Relaxed structures from a DFT study of O on As's site next to a vacancy of Ga in GaAs (F-43m)

They can include metastable forms, forms that only their symmetry keeps from distorting, and reference structures, such as a clean host or a free molecule. Many lattices were held, and may come from another functional. Learned potentials proposed many of the starting structures, and made any amorphous part.

A supercell with the defect (107 As, 107 Ga and 1 O atoms, net moment 2 μB), relaxed in HSE06:
215
Lattice="0 0 -17.0037 17.0042 0 0 0 -17.0043 0" pbc="T T T"
Ga 11.342 -16.996 -16.992
Ga 2.757 -14.233 -16.991
Ga 14.196 -14.195 -16.989
Ga 11.34 -11.34 -16.995
Ga 16.996 -11.343 -16.992
Ga 14.231 -2.759 -16.993
As 1.249 -15.642 -15.664
As 1.408 -4.137 -15.702
As 4.137 -1.408 -15.702
As 15.638 -1.253 -15.659
As 7.072 -15.593 -15.592
As 12.732 -15.564 -15.568
As 4.216 -12.789 -15.599
As 9.902 -12.747 -15.586
As 15.564 -12.732 -15.568
As 1.413 -9.917 -15.588
As 7.066 -9.923 -15.595
As 12.747 -9.902 -15.586
As 4.238 -7.07 -15.6
As 9.923 -7.066 -15.595
As 15.592 -7.072 -15.591
As 7.07 -4.238 -15.6
As 12.789 -4.216 -15.599
As 9.917 -1.414 -15.588
Ga 2.747 -16.985 -14.246
Ga 14.177 -16.978 -14.182
Ga 5.65 -14.178 -14.176
Ga 11.317 -14.158 -14.157
Ga 16.98 -14.178 -14.184
Ga 2.822 -11.349 -14.18
Ga 8.488 -11.332 -14.169
Ga 14.159 -11.317 -14.157
Ga 0.001 -8.492 -14.173
Ga 5.655 -8.495 -14.179
Ga 11.331 -8.488 -14.169
Ga 8.495 -5.654 -14.179
Ga 14.178 -5.65 -14.175
Ga 2.82 -5.594 -14.242
Ga 5.594 -2.82 -14.243
Ga 11.349 -2.822 -14.18
Ga 16.986 -2.749 -14.244
Ga 8.491 -0.001 -14.173
As 4.212 -15.601 -12.793
As 1.403 -12.76 -12.76
As 7.07 -12.758 -12.755
As 4.241 -9.924 -12.766
As 9.915 -9.915 -12.753
As 7.082 -7.082 -12.765
As 12.758 -7.07 -12.755
As 1.422 -7.042 -12.795
As 4.235 -4.235 -12.776
As 9.924 -4.241 -12.766
As 15.601 -4.212 -12.793
As 1.405 -1.404 -12.767
As 7.042 -1.422 -12.795
As 12.759 -1.403 -12.76
As 9.902 -15.587 -12.745
As 15.566 -15.565 -12.734
As 12.742 -12.742 -12.741
As 15.587 -9.902 -12.745
Ga 2.822 -14.181 -11.35
Ga 2.825 -8.49 -11.361
Ga 5.661 -5.662 -11.357
Ga 0.002 -5.644 -11.361
Ga 2.822 -2.822 -11.35
Ga 8.49 -2.825 -11.361
Ga 5.643 -0.002 -11.361
Ga 11.336 -16.996 -11.333
Ga 16.994 -16.995 -11.344
Ga 8.487 -14.172 -11.327
Ga 14.158 -14.158 -11.315
Ga 5.656 -11.339 -11.337
Ga 11.33 -11.33 -11.326
Ga 16.996 -11.336 -11.333
Ga 8.498 -8.499 -11.338
Ga 14.172 -8.487 -11.327
Ga 11.339 -5.656 -11.337
Ga 14.181 -2.822 -11.35
As 1.413 -15.589 -9.918
As 7.066 -15.599 -9.922
As 12.747 -15.586 -9.9
As 4.24 -12.768 -9.923
As 9.915 -12.757 -9.911
As 15.587 -12.747 -9.9
As 1.419 -9.92 -9.918
As 7.084 -9.924 -9.923
As 12.756 -9.915 -9.911
As 4.251 -7.089 -9.937
As 9.924 -7.084 -9.922
As 15.599 -7.066 -9.922
As 7.089 -4.251 -9.937
As 1.417 -4.245 -9.927
As 12.768 -4.24 -9.923
As 4.244 -1.417 -9.927
As 9.92 -1.419 -9.918
As 15.589 -1.413 -9.918
Ga 0.001 -14.177 -8.49
Ga 5.655 -14.181 -8.494
Ga 11.332 -14.172 -8.482
Ga 2.825 -11.364 -8.487
Ga 8.499 -11.341 -8.496
Ga 14.172 -11.332 -8.482
Ga 0.001 -8.5 -8.495
Ga 5.666 -8.51 -8.509
Ga 11.34 -8.499 -8.496
Ga 2.834 -5.676 -8.52
Ga 8.51 -5.666 -8.509
Ga 14.181 -5.655 -8.494
Ga 0.007 -2.827 -8.502
Ga 5.675 -2.834 -8.52
Ga 11.364 -2.825 -8.487
Ga 2.827 -0.007 -8.502
Ga 8.499 -0.001 -8.495
Ga 14.176 -0.001 -8.49
As 4.237 -15.602 -7.069
As 9.926 -15.6 -7.062
As 15.593 -15.594 -7.069
As 7.083 -12.768 -7.082
As 12.76 -12.76 -7.065
As 4.252 -9.939 -7.089
As 9.925 -9.926 -7.082
As 15.6 -9.926 -7.062
As 1.424 -7.078 -7.079
As 7.098 -7.097 -7.096
As 12.767 -7.083 -7.082
As 4.272 -4.272 -7.115
As 9.939 -4.252 -7.089
As 15.602 -4.238 -7.069
As 1.423 -1.423 -7.075
As 7.078 -1.424 -7.079
As 1.423 -12.798 -7.04
As 12.798 -1.423 -7.04
Ga 8.498 -14.181 -5.653
Ga 5.663 -11.359 -5.661
Ga 11.34 -11.34 -5.654
Ga 2.835 -8.52 -5.676
Ga 8.511 -8.511 -5.665
Ga 14.181 -8.498 -5.653
Ga 0.008 -5.656 -5.654
Ga 5.682 -5.682 -5.681
Ga 11.359 -5.663 -5.661
Ga 2.864 -2.863 -5.699
Ga 8.519 -2.835 -5.676
Ga 5.655 -0.008 -5.654
Ga 2.82 -14.246 -5.59
Ga 14.18 -14.18 -5.642
Ga 0.003 -11.367 -5.639
Ga 14.246 -2.82 -5.591
Ga 0.004 -0.004 -5.648
Ga 11.367 -0.003 -5.639
As 7.091 -9.939 -4.25
As 4.272 -7.115 -4.271
As 9.939 -7.091 -4.25
As 7.115 -4.272 -4.271
As 7.071 -15.602 -4.238
As 12.8 -15.606 -4.204
As 4.236 -12.777 -4.235
As 9.926 -12.769 -4.239
As 15.606 -12.8 -4.204
As 1.417 -9.925 -4.247
As 12.769 -9.926 -4.239
As 15.602 -7.071 -4.238
As 1.466 -4.251 -4.249
As 12.777 -4.236 -4.235
As 4.251 -1.466 -4.249
As 9.925 -1.417 -4.247
As 1.409 -15.703 -4.133
As 15.703 -1.409 -4.133
Ga 2.863 -5.702 -2.861
Ga 5.702 -2.863 -2.862
Ga 5.595 -14.245 -2.82
Ga 11.354 -14.183 -2.82
Ga 8.492 -11.364 -2.825
Ga 14.182 -11.354 -2.821
Ga 2.825 -11.347 -2.825
Ga 0.007 -8.503 -2.826
Ga 5.677 -8.52 -2.834
Ga 11.364 -8.492 -2.824
Ga 8.52 -5.678 -2.834
Ga 14.245 -5.595 -2.82
Ga 11.347 -2.825 -2.825
Ga 8.503 -0.007 -2.826
Ga 14.252 -16.989 -2.735
Ga 16.988 -14.252 -2.734
Ga 0.297 -2.723 -2.721
Ga 2.722 -0.297 -2.72
O 1.76 -1.76 -1.755
As 4.252 -4.252 -1.465
As 4.138 -15.702 -1.409
As 9.919 -15.59 -1.413
As 1.408 -12.761 -1.406
As 7.044 -12.797 -1.423
As 12.766 -12.766 -1.401
As 4.247 -9.925 -1.417
As 9.922 -9.922 -1.418
As 15.59 -9.919 -1.413
As 1.423 -7.077 -1.422
As 7.081 -7.081 -1.422
As 12.797 -7.044 -1.423
As 9.925 -4.247 -1.416
As 15.702 -4.139 -1.41
As 7.077 -1.423 -1.422
As 12.761 -1.408 -1.407
As 15.69 -15.691 -1.208
Ga 2.726 -2.726 -0.293
Ga 8.493 -14.176 0
Ga 5.647 -11.362 -0.005
Ga 2.828 -8.503 -0.006
Ga 8.5 -8.501 -0.003
Ga 14.176 -8.493 0
Ga 0.003 -5.653 -0.002
Ga 5.656 -5.656 -0.006
Ga 11.361 -5.648 -0.004
Ga 8.502 -2.828 -0.006
Ga 5.653 -0.003 -0.003

A supercell with the defect (107 As, 107 Ga and 1 O atoms), relaxed in HSE06:
215
Lattice="0 0 -17.0037 17.0042 0 0 0 -17.0043 0" pbc="T T T"
Ga 11.361 -16.989 -16.99
Ga 16.99 -11.36 -16.991
Ga 0.011 -5.645 -16.998
Ga 5.645 -0.01 -16.998
As 1.41 -4.132 -15.685
As 4.133 -1.411 -15.687
As 1.171 -15.785 -15.616
As 7.071 -15.595 -15.594
As 12.768 -15.559 -15.584
As 4.164 -12.838 -15.608
As 9.911 -12.752 -15.59
As 15.558 -12.765 -15.585
As 1.406 -9.922 -15.593
As 7.057 -9.936 -15.6
As 12.751 -9.909 -15.59
As 4.238 -7.072 -15.601
As 9.936 -7.056 -15.6
As 15.595 -7.07 -15.594
As 7.072 -4.238 -15.601
As 12.839 -4.163 -15.608
As 9.923 -1.406 -15.592
As 15.795 -1.168 -15.621
Ga 2.75 -17.001 -14.202
Ga 14.216 -16.972 -14.189
Ga 5.638 -14.186 -14.185
Ga 11.337 -14.167 -14.172
Ga 16.965 -14.212 -14.186
Ga 2.811 -11.362 -14.191
Ga 8.49 -11.338 -14.179
Ga 14.167 -11.335 -14.171
Ga 0.001 -8.494 -14.175
Ga 5.654 -8.501 -14.185
Ga 11.337 -8.489 -14.178
Ga 8.501 -5.654 -14.185
Ga 2.823 -5.595 -14.24
Ga 14.186 -5.638 -14.184
Ga 5.595 -2.823 -14.239
Ga 11.363 -2.811 -14.19
Ga 16.996 -2.75 -14.202
Ga 8.495 -0.001 -14.175
As 4.22 -15.604 -12.776
As 9.911 -15.585 -12.755
As 1.399 -12.776 -12.766
As 7.064 -12.761 -12.766
As 4.237 -9.933 -12.773
As 9.912 -9.912 -12.762
As 15.585 -9.909 -12.755
As 7.086 -7.085 -12.77
As 12.761 -7.064 -12.766
As 1.424 -7.045 -12.796
As 4.241 -4.241 -12.768
As 9.933 -4.237 -12.773
As 15.604 -4.221 -12.775
As 7.045 -1.423 -12.796
As 12.777 -1.399 -12.766
As 15.557 -15.559 -12.699
As 12.742 -12.742 -12.743
As 1.427 -1.428 -12.717
Ga 2.825 -8.496 -11.366
Ga 0.009 -5.651 -11.353
Ga 5.667 -5.667 -11.357
Ga 8.497 -2.824 -11.366
Ga 5.65 -0.009 -11.354
Ga 11.345 -16.992 -11.341
Ga 17 -16.999 -11.331
Ga 2.82 -14.185 -11.347
Ga 8.487 -14.173 -11.339
Ga 14.146 -14.147 -11.297
Ga 5.656 -11.343 -11.344
Ga 11.327 -11.327 -11.334
Ga 16.991 -11.344 -11.342
Ga 8.5 -8.5 -11.344
Ga 14.173 -8.486 -11.338
Ga 11.342 -5.655 -11.344
Ga 2.841 -2.84 -11.317
Ga 14.184 -2.82 -11.346
As 1.415 -15.589 -9.908
As 7.068 -15.597 -9.925
As 12.738 -15.583 -9.893
As 4.241 -12.766 -9.924
As 9.906 -12.752 -9.921
As 15.583 -12.738 -9.893
As 1.418 -9.923 -9.924
As 7.081 -9.925 -9.928
As 12.753 -9.906 -9.921
As 4.253 -7.096 -9.939
As 9.925 -7.081 -9.928
As 15.597 -7.068 -9.924
As 1.422 -4.259 -9.911
As 7.096 -4.252 -9.939
As 12.766 -4.24 -9.923
As 4.26 -1.422 -9.911
As 9.923 -1.418 -9.924
As 15.589 -1.414 -9.908
Ga 14.174 -17.002 -8.487
Ga 5.653 -14.182 -8.496
Ga 11.317 -14.165 -8.486
Ga 17.002 -14.173 -8.487
Ga 2.822 -11.364 -8.49
Ga 8.495 -11.34 -8.5
Ga 14.165 -11.317 -8.486
Ga 0 -8.499 -8.501
Ga 5.665 -8.513 -8.509
Ga 11.34 -8.494 -8.499
Ga 2.839 -5.688 -8.51
Ga 8.513 -5.665 -8.509
Ga 14.182 -5.653 -8.495
Ga 0.009 -2.832 -8.498
Ga 5.689 -2.838 -8.51
Ga 11.364 -2.822 -8.489
Ga 2.833 -0.009 -8.498
Ga 8.5 0 -8.501
As 4.238 -15.599 -7.066
As 9.91 -15.594 -7.067
As 15.589 -15.589 -7.07
As 7.077 -12.765 -7.082
As 12.744 -12.744 -7.082
As 4.248 -9.938 -7.086
As 9.92 -9.92 -7.086
As 15.594 -9.91 -7.068
As 1.424 -7.087 -7.073
As 7.097 -7.096 -7.096
As 12.765 -7.076 -7.082
As 4.278 -4.277 -7.114
As 9.938 -4.248 -7.086
As 15.599 -4.237 -7.066
As 1.425 -1.425 -7.079
As 7.087 -1.424 -7.072
As 1.421 -12.792 -7.041
As 12.793 -1.42 -7.041
Ga 11.355 -16.998 -5.65
Ga 14.163 -14.163 -5.663
Ga 5.656 -11.36 -5.659
Ga 16.999 -11.353 -5.652
Ga 11.333 -11.333 -5.656
Ga 2.831 -8.525 -5.666
Ga 8.508 -8.508 -5.666
Ga 14.178 -8.488 -5.65
Ga 0.008 -5.655 -5.653
Ga 5.684 -5.683 -5.677
Ga 11.36 -5.656 -5.659
Ga 2.866 -2.866 -5.705
Ga 8.526 -2.831 -5.666
Ga 0.007 -0.005 -5.654
Ga 5.656 -0.008 -5.653
Ga 2.809 -14.25 -5.59
Ga 8.488 -14.178 -5.65
Ga 14.25 -2.807 -5.589
As 4.268 -7.114 -4.265
As 7.114 -4.267 -4.265
As 1.465 -4.246 -4.254
As 4.246 -1.465 -4.254
As 7.066 -15.603 -4.231
As 12.777 -15.59 -4.237
As 4.229 -12.781 -4.232
As 9.915 -12.761 -4.242
As 15.59 -12.774 -4.24
As 1.412 -9.934 -4.236
As 7.085 -9.937 -4.25
As 12.761 -9.914 -4.241
As 9.937 -7.084 -4.249
As 15.603 -7.065 -4.231
As 12.782 -4.228 -4.232
As 9.935 -1.412 -4.236
As 1.388 -15.687 -4.134
As 15.689 -1.386 -4.133
Ga 2.858 -5.695 -2.86
Ga 5.695 -2.858 -2.86
Ga 14.27 -16.881 -2.757
Ga 16.881 -14.266 -2.76
Ga 5.585 -14.247 -2.815
Ga 11.352 -14.171 -2.83
Ga 2.809 -11.37 -2.815
Ga 8.485 -11.361 -2.824
Ga 14.171 -11.351 -2.831
Ga 0.003 -8.505 -2.82
Ga 5.672 -8.523 -2.833
Ga 11.361 -8.485 -2.823
Ga 8.523 -5.671 -2.833
Ga 14.248 -5.584 -2.814
Ga 11.372 -2.808 -2.814
Ga 8.506 -0.003 -2.819
Ga 0.294 -2.705 -2.735
Ga 2.705 -0.292 -2.736
O 1.759 -1.758 -1.759
As 4.247 -4.247 -1.461
As 4.125 -15.72 -1.409
As 9.927 -15.587 -1.412
As 1.363 -12.8 -1.419
As 7.04 -12.803 -1.421
As 12.765 -12.764 -1.405
As 4.234 -9.937 -1.414
As 9.919 -9.919 -1.418
As 15.587 -9.926 -1.413
As 1.421 -7.074 -1.419
As 7.077 -7.076 -1.42
As 12.803 -7.039 -1.42
As 9.938 -4.232 -1.413
As 15.72 -4.124 -1.408
As 7.074 -1.421 -1.419
As 12.802 -1.361 -1.416
As 15.763 -15.757 -1.19
Ga 2.719 -2.719 -0.288
Ga 14.234 -14.234 -0.076
Ga 2.67 -14.312 -0.009
Ga 8.497 -14.18 -0.001
Ga 5.621 -11.387 -0.008
Ga 11.343 -11.342 -0.002
Ga 2.824 -8.504 -0.004
Ga 8.499 -8.499 -0.009
Ga 14.18 -8.496 -0.001
Ga 5.653 -5.652 -0.006
Ga 11.387 -5.62 -0.007
Ga 8.504 -2.823 -0.004
Ga 14.313 -2.67 -0.006
